Relaxed crystal structures

TiNbNi2 (P4/mmm), relaxed in r2SCAN:
{"group": "P4/mmm", "cell": {"a": 2.917, "c": 6.457}, "sites": [["Ti", "1a", 0, 0, 0], ["Nb", "1b", 0, 0, 0.5], ["Ni", "2h", 0.5, 0.5, 0.2149]]}

TiNbNi2 (Pmmn), relaxed in r2SCAN:
{"group": "Pmmn", "origin": 2, "cell": {"a": 2.923, "b": 3.964, "c": 9.613}, "sites": [["Nb", "2a", 0.25, 0.25, 0.8978], ["Ni", "2a", 0.25, 0.25, 0.1823], ["Ti", "2b", 0.25, 0.75, 0.6043], ["Ni", "2b", 0.25, 0.75, 0.3396]]}

TiNbNi2 (P3m1), relaxed in r2SCAN:
{"group": "P3m1", "cell": {"a": 4.926, "c": 7.81}, "sites": [["Ti", "1a", 0, 0, 0], ["Ti", "1a", 0, 0, 0.4997], ["Ti", "1b", "1/3", "2/3", 0.0678], ["Nb", "1b", "1/3", "2/3", 0.4291], ["Nb", "1c", "2/3", "1/3", 0.569], ["Nb", "1c", "2/3", "1/3", 0.9345], ["Ni", "3d", 0.8267, 0.1733, 0.2483], ["Ni", "3d", 0.1734, 0.8266, 0.7508]]}

TiNbNi2 (R3m), relaxed in r2SCAN:
{"group": "R3m", "cell": {"a": 4.817, "c": 105.367}, "sites": [["Ni", "3a", 0, 0, 0], ["Nb", "3a", 0, 0, 0.0408], ["Nb", "3a", 0, 0, 0.0864], ["Ti", "3a", 0, 0, 0.1127], ["Ti", "3a", 0, 0, 0.138], ["Ti", "3a", 0, 0, 0.1638], ["Nb", "3a", 0, 0, 0.2081], ["Ti", "3a", 0, 0, 0.2501], ["Nb", "3a", 0, 0, 0.2921], ["Ti", "3a", 0, 0, 0.3355], ["Ti", "3a", 0, 0, 0.3617], ["Ti", "3a", 0, 0, 0.3871], ["Nb", "3a", 0, 0, 0.4134], ["Nb", "3a", 0, 0, 0.4588], ["Ni", "3a", 0, 0, 0.5], ["Nb", "3a", 0, 0, 0.541], ["Nb", "3a", 0, 0, 0.5867], ["Ti", "3a", 0, 0, 0.613], ["Ti", "3a", 0, 0, 0.6383], ["Ti", "3a", 0, 0, 0.6644], ["Nb", "3a", 0, 0, 0.7079], ["Ti", "3a", 0, 0, 0.7499], ["Nb", "3a", 0, 0, 0.7919], ["Nb", "3a", 0, 0, 0.8363], ["Ti", "3a", 0, 0, 0.8622], ["Ti", "3a", 0, 0, 0.8874], ["Nb", "3a", 0, 0, 0.9136], ["Nb", "3a", 0, 0, 0.9592], ["Ni", "9b", 0.834, 0.166, 0.0185], ["Ni", "9b", 0.8306, 0.1694, 0.2697], ["Ni", "9b", 0.8336, 0.1664, 0.5188], ["Ni", "9b", 0.8308, 0.1692, 0.7695], ["Ni", "9b", 0.1693, 0.8307, 0.2305], ["Ni", "9b", 0.1662, 0.8338, 0.4812], ["Ni", "9b", 0.1694, 0.8306, 0.7303], ["Ni", "9b", 0.166, 0.834, 0.9815]]}

TiNbNi2 (R3m), relaxed in r2SCAN:
{"group": "R3m", "cell": {"a": 4.802, "c": 40.729}, "sites": [["Ni", "3a", 0, 0, 0], ["Nb", "3a", 0, 0, 0.1075], ["Nb", "3a", 0, 0, 0.2265], ["Nb", "3a", 0, 0, 0.3404], ["Ti", "3a", 0, 0, 0.4075], ["Ti", "3a", 0, 0, 0.47], ["Ti", "3a", 0, 0, 0.5303], ["Ti", "3a", 0, 0, 0.593], ["Ti", "3a", 0, 0, 0.66], ["Nb", "3a", 0, 0, 0.774], ["Nb", "3a", 0, 0, 0.8918], ["Ni", "9b", 0.5002, 0.4998, 0.5], ["Ni", "9b", 0.834, 0.166, 0.0489], ["Ni", "9b", 0.1657, 0.8343, 0.9513]]}

TiNbNi2 (P-3m1), relaxed in r2SCAN:
{"group": "P-3m1", "cell": {"a": 4.878, "c": 21.185}, "sites": [["Ni", "1a", 0, 0, 0], ["Ti", "2d", "1/3", "2/3", 0.0124], ["Ni", "6i", 0.8331, 0.1669, 0.0912], ["Nb", "2d", "1/3", "2/3", 0.1425], ["Nb", "2c", 0, 0, 0.2011], ["Nb", "2d", "2/3", "1/3", 0.2051], ["Nb", "2d", "1/3", "2/3", 0.2631], ["Ni", "6i", 0.8376, 0.1624, 0.3162], ["Ti", "2d", "1/3", "2/3", 0.391], ["Ti", "2d", "2/3", "1/3", 0.4066], ["Ti", "2c", 0, 0, 0.4328], ["Ni", "3f", 0.5, 0, 0.5]]}

TiNbNi2 (Pm), relaxed in r2SCAN:
{"group": "Pm", "cell": {"a": 9.066, "b": 4.866, "c": 16.004, "beta": 89.97}, "sites": [["Ni", "1a", 0.183, 0, 0.579], ["Ni", "1b", 0.8199, 0.5, 0.4259], ["Ni", "1a", 0.6775, 0, 0.9266], ["Ni", "1b", 0.3161, 0.5, 0.0793], ["Ni", "1a", 0.6767, 0, 0.6749], ["Ni", "1b", 0.3253, 0.5, 0.3338], ["Ni", "1a", 0.1731, 0, 0.8338], ["Ni", "1b", 0.8222, 0.5, 0.1759], ["Ti", "1a", 0.9334, 0, 0.6253], ["Ni", "1b", 0.072, 0.5, 0.3808], ["Ni", "1a", 0.4265, 0, 0.8802], ["Ti", "1b", 0.5656, 0.5, 0.1263], ["Ti", "1b", 0.0161, 0.5, 0.5452], ["Ti", "1a", 0.9976, 0, 0.4453], ["Ti", "1b", 0.5029, 0.5, 0.946], ["Ti", "1a", 0.4831, 0, 0.0458], ["Ti", "1b", 0.8349, 0.5, 0.711], ["Ti", "1a", 0.1613, 0, 0.2974], ["Ti", "1b", 0.3396, 0.5, 0.7972], ["Ti", "1a", 0.6644, 0, 0.2124], ["Ti", "1b", 0.2959, 0.5, 0.6053], ["Ti", "1a", 0.7051, 0, 0.4058], ["Nb", "1b", 0.794, 0.5, 0.9044], ["Ti", "1a", 0.2035, 0, 0.1061], ["Nb", "1b", 0.5628, 0.5, 0.6534], ["Nb", "1a", 0.4382, 0, 0.3528], ["Nb", "1b", 0.0599, 0.5, 0.8528], ["Nb", "1a", 0.9367, 0, 0.1543], ["Nb", "1a", 0.4789, 0, 0.5456], ["Nb", "1b", 0.5219, 0.5, 0.4614], ["Nb", "1a", 0.9778, 0, 0.9626], ["Nb", "1b", 0.0206, 0.5, 0.0468], ["Nb", "1a", 0.3777, 0, 0.7109], ["Nb", "1b", 0.6281, 0.5, 0.3011], ["Nb", "1a", 0.8708, 0, 0.7999], ["Nb", "1b", 0.1202, 0.5, 0.212], ["Ni", "2c", 0.1101, 0.256, 0.7083], ["Ni", "2c", 0.8941, 0.2447, 0.3014], ["Ni", "2c", 0.6036, 0.2546, 0.8], ["Ni", "2c", 0.3894, 0.2442, 0.2085], ["Ni", "2c", 0.2532, 0.2515, 0.4578], ["Ni", "2c", 0.7502, 0.2543, 0.5484], ["Ni", "2c", 0.7486, 0.245, 0.0495], ["Ni", "2c", 0.246, 0.2485, 0.9579]]}

TiNbNi2 (Pm), relaxed in r2SCAN:
{"group": "Pm", "cell": {"a": 9.032, "b": 9.76, "c": 8.008, "beta": 90.51}, "sites": [["Ti", "2c", 0, 0.2493, 0], ["Ni", "2c", 0.4993, 0.2497, 0.4991], ["Ni", "2c", 0.2566, 0.2479, 0.9034], ["Ni", "2c", 0.7426, 0.2518, 0.0957], ["Ni", "2c", 0.2459, 0.2473, 0.4085], ["Ni", "2c", 0.7521, 0.2508, 0.5915], ["Ni", "2c", 0.1811, 0.1206, 0.1608], ["Ni", "2c", 0.8201, 0.1221, 0.8389], ["Ni", "2c", 0.323, 0.121, 0.6562], ["Ni", "2c", 0.6755, 0.1226, 0.3432], ["Ni", "2c", 0.1799, 0.3779, 0.1605], ["Ni", "2c", 0.8187, 0.3787, 0.8403], ["Ni", "2c", 0.3237, 0.3773, 0.6555], ["Ni", "2c", 0.6754, 0.3784, 0.3417], ["Ti", "1a", 0.0971, 0, 0.8363], ["Ti", "1a", 0.902, 0, 0.1605], ["Ti", "1a", 0.4167, 0, 0.3471], ["Ti", "1a", 0.5847, 0, 0.6514], ["Ti", "1b", 0.0987, 0.5, 0.8404], ["Ti", "1b", 0.9022, 0.5, 0.1614], ["Ti", "1b", 0.4161, 0.5, 0.3482], ["Ti", "1b", 0.5839, 0.5, 0.6528], ["Ti", "1a", 0.3715, 0, 0.9542], ["Nb", "1a", 0.6305, 0, 0.0468], ["Ti", "1a", 0.1308, 0, 0.4462], ["Nb", "1a", 0.8662, 0, 0.5522], ["Nb", "1b", 0.3692, 0.5, 0.9524], ["Ti", "1b", 0.6277, 0.5, 0.0451], ["Nb", "1b", 0.1319, 0.5, 0.4477], ["Nb", "1b", 0.8683, 0.5, 0.5525], ["Nb", "2c", 0.4475, 0.2496, 0.1662], ["Nb", "2c", 0.5511, 0.2498, 0.833], ["Nb", "2c", 0.0567, 0.2491, 0.6569], ["Nb", "2c", 0.9428, 0.2486, 0.3421]]}

TiNbNi2 (Pm), no spin, relaxed in r2SCAN:
{"group": "Pm", "cell": {"a": 9.075, "b": 4.862, "c": 15.99, "beta": 89.97}, "sites": [["Ni", "1a", 0.183, 0, 0.579], ["Ni", "1b", 0.8188, 0.5, 0.4256], ["Ni", "1a", 0.679, 0, 0.9258], ["Ni", "1b", 0.315, 0.5, 0.0796], ["Ni", "1a", 0.6745, 0, 0.6745], ["Ni", "1b", 0.324, 0.5, 0.3335], ["Ni", "1a", 0.1741, 0, 0.8339], ["Ni", "1b", 0.8211, 0.5, 0.1754], ["Ti", "1a", 0.9332, 0, 0.6252], ["Ni", "1b", 0.0708, 0.5, 0.3807], ["Ni", "1a", 0.4267, 0, 0.8815], ["Ti", "1b", 0.5649, 0.5, 0.1256], ["Ti", "1b", 0.0138, 0.5, 0.5444], ["Ti", "1a", 0.997, 0, 0.4454], ["Ti", "1b", 0.5017, 0.5, 0.9456], ["Ti", "1a", 0.4824, 0, 0.0451], ["Nb", "1b", 0.8334, 0.5, 0.7123], ["Ti", "1a", 0.1602, 0, 0.2975], ["Ti", "1b", 0.3387, 0.5, 0.7977], ["Ti", "1a", 0.6635, 0, 0.2118], ["Ti", "1b", 0.2946, 0.5, 0.6062], ["Ti", "1a", 0.7043, 0, 0.4052], ["Ti", "1b", 0.7941, 0.5, 0.9053], ["Ti", "1a", 0.2016, 0, 0.1062], ["Nb", "1b", 0.5605, 0.5, 0.6526], ["Nb", "1a", 0.4374, 0, 0.3526], ["Nb", "1b", 0.0617, 0.5, 0.853], ["Nb", "1a", 0.9354, 0, 0.1538], ["Nb", "1a", 0.4779, 0, 0.5454], ["Nb", "1b", 0.521, 0.5, 0.4612], ["Nb", "1a", 0.977, 0, 0.9621], ["Nb", "1b", 0.0192, 0.5, 0.046], ["Nb", "1a", 0.3792, 0, 0.7118], ["Nb", "1b", 0.627, 0.5, 0.3004], ["Nb", "1a", 0.872, 0, 0.8012], ["Nb", "1b", 0.1191, 0.5, 0.2114], ["Ni", "2c", 0.1115, 0.2555, 0.7082], ["Ni", "2c", 0.8933, 0.245, 0.301], ["Ni", "2c", 0.6033, 0.2551, 0.8013], ["Ni", "2c", 0.3884, 0.2442, 0.2083], ["Ni", "2c", 0.2522, 0.2518, 0.4577], ["Ni", "2c", 0.7487, 0.2536, 0.5479], ["Ni", "2c", 0.748, 0.2458, 0.0485], ["Ni", "2c", 0.2455, 0.2485, 0.9584]]}

TiNbNi2 (Pm), relaxed in r2SCAN:
{"group": "Pm", "cell": {"a": 8.381, "b": 4.852, "c": 18.253, "beta": 107.72}, "sites": [["Ti", "1a", 0, 0, 0], ["Ti", "1a", -0.0011, 0, 0.4994], ["Ni", "1b", 0.4983, 0.5, 0.0005], ["Ni", "1b", 0.4978, 0.5, 0.5004], ["Ti", "1a", 0.3563, 0, 0.0189], ["Ti", "1a", 0.6425, 0, 0.4815], ["Ti", "1b", 0.8302, 0.5, 0.0182], ["Ti", "1b", 0.1697, 0.5, 0.4829], ["Ti", "1a", 0.3552, 0, 0.5183], ["Ti", "1a", 0.6422, 0, 0.9823], ["Ti", "1b", 0.831, 0.5, 0.5176], ["Ti", "1b", 0.1701, 0.5, 0.9831], ["Ti", "1a", 0.4479, 0, 0.1759], ["Nb", "1a", 0.5509, 0, 0.326], ["Nb", "1b", 0.9504, 0.5, 0.1742], ["Ti", "1b", 0.0466, 0.5, 0.3251], ["Nb", "1a", 0.4491, 0, 0.6762], ["Nb", "1a", 0.5504, 0, 0.8253], ["Nb", "1b", 0.9505, 0.5, 0.6745], ["Ti", "1b", 0.0468, 0.5, 0.8257], ["Nb", "1a", 0.1653, 0, 0.2492], ["Nb", "1a", 0.8325, 0, 0.2508], ["Nb", "1b", 0.6647, 0.5, 0.2487], ["Nb", "1b", 0.3322, 0.5, 0.2517], ["Nb", "1a", 0.1642, 0, 0.7495], ["Nb", "1a", 0.8346, 0, 0.7516], ["Nb", "1b", 0.6669, 0.5, 0.7491], ["Nb", "1b", 0.3308, 0.5, 0.7519], ["Ni", "1b", 0.4101, 0.5, 0.1149], ["Ni", "1b", 0.5885, 0.5, 0.3867], ["Ni", "1a", 0.9038, 0, 0.1119], ["Ni", "1a", 0.0937, 0, 0.3877], ["Ni", "1b", 0.4095, 0.5, 0.6144], ["Ni", "1b", 0.5891, 0.5, 0.8869], ["Ni", "1a", 0.9041, 0, 0.612], ["Ni", "1a", 0.0942, 0, 0.8881], ["Ni", "2c", 0.1617, 0.2532, 0.1127], ["Ni", "2c", 0.6562, 0.2494, 0.1135], ["Ni", "2c", 0.839, 0.2554, 0.3873], ["Ni", "2c", 0.3387, 0.2516, 0.3872], ["Ni", "2c", 0.16, 0.254, 0.6122], ["Ni", "2c", 0.6577, 0.2502, 0.6131], ["Ni", "2c", 0.8395, 0.2552, 0.888], ["Ni", "2c", 0.339, 0.2513, 0.8875]]}

TiNbNi2 (P21/c), relaxed in r2SCAN:
{"group": "P2_1/c", "cell": {"a": 4.873, "b": 14.86, "c": 9.072, "beta": 91.01}, "sites": [["Ti", "4e", 0.1068, 0.1046, 0.1867], ["Ti", "4e", 0.1471, 0.0242, 0.6358], ["Ti", "4e", 0.3858, 0.7023, 0.2123], ["Nb", "4e", 0.1274, 0.2005, 0.7498], ["Nb", "4e", 0.3716, 0.5875, 0.6596], ["Nb", "4e", 0.3742, 0.6442, 0.9346], ["Ni", "4e", 0.1072, 0.1612, 0.4463], ["Ni", "4e", 0.1321, 0.7031, 0.4848], ["Ni", "4e", 0.1275, 0.0578, 0.9283], ["Ni", "4e", 0.3671, 0.2034, 0.0167], ["Ni", "4e", 0.3778, 0.0304, 0.3828], ["Ni", "4e", 0.4051, 0.5705, 0.3762]]}

TiNi (P21/c), no spin, relaxed in r2SCAN:
{"group": "P2_1/c", "cell": {"a": 4.793, "b": 14.639, "c": 9.102, "beta": 90.49}, "sites": [["Ti", "4e", 0.0984, 0.103, 0.1821], ["Ti", "4e", 0.1417, 0.0272, 0.6336], ["Ti", "4e", 0.3977, 0.7062, 0.2309], ["Ti", "4e", 0.1082, 0.2024, 0.7431], ["Ti", "4e", 0.3817, 0.5905, 0.661], ["Ti", "4e", 0.378, 0.6434, 0.9454], ["Ni", "4e", 0.1005, 0.1591, 0.4397], ["Ni", "4e", 0.1445, 0.7052, 0.492], ["Ni", "4e", 0.1149, 0.0611, 0.9207], ["Ni", "4e", 0.3547, 0.2057, 0.0092], ["Ni", "4e", 0.3825, 0.0273, 0.3762], ["Ni", "4e", 0.4116, 0.5674, 0.3901]]}

TiNi (P2/m), no spin, relaxed in r2SCAN:
{"group": "P2/m", "cell": {"a": 8.295, "b": 4.8, "c": 9.053, "beta": 107.45}, "sites": [["Ti", "1a", 0, 0, 0], ["Ti", "2m", 0.1681, 0, 0.5017], ["Ti", "2m", 0.3506, 0, 0.0258], ["Ti", "2m", 0.4471, 0, 0.3489], ["Ti", "2n", 0.0448, 0.5, 0.651], ["Ti", "2n", 0.1749, 0.5, 0.9727], ["Ti", "2n", 0.3342, 0.5, 0.5024], ["Ni", "1e", 0.5, 0.5, 0], ["Ni", "2m", 0.0913, 0, 0.7688], ["Ni", "2n", 0.4136, 0.5, 0.2327], ["Ni", "4o", 0.1634, 0.253, 0.231], ["Ni", "4o", 0.3394, 0.2518, 0.7691]]}
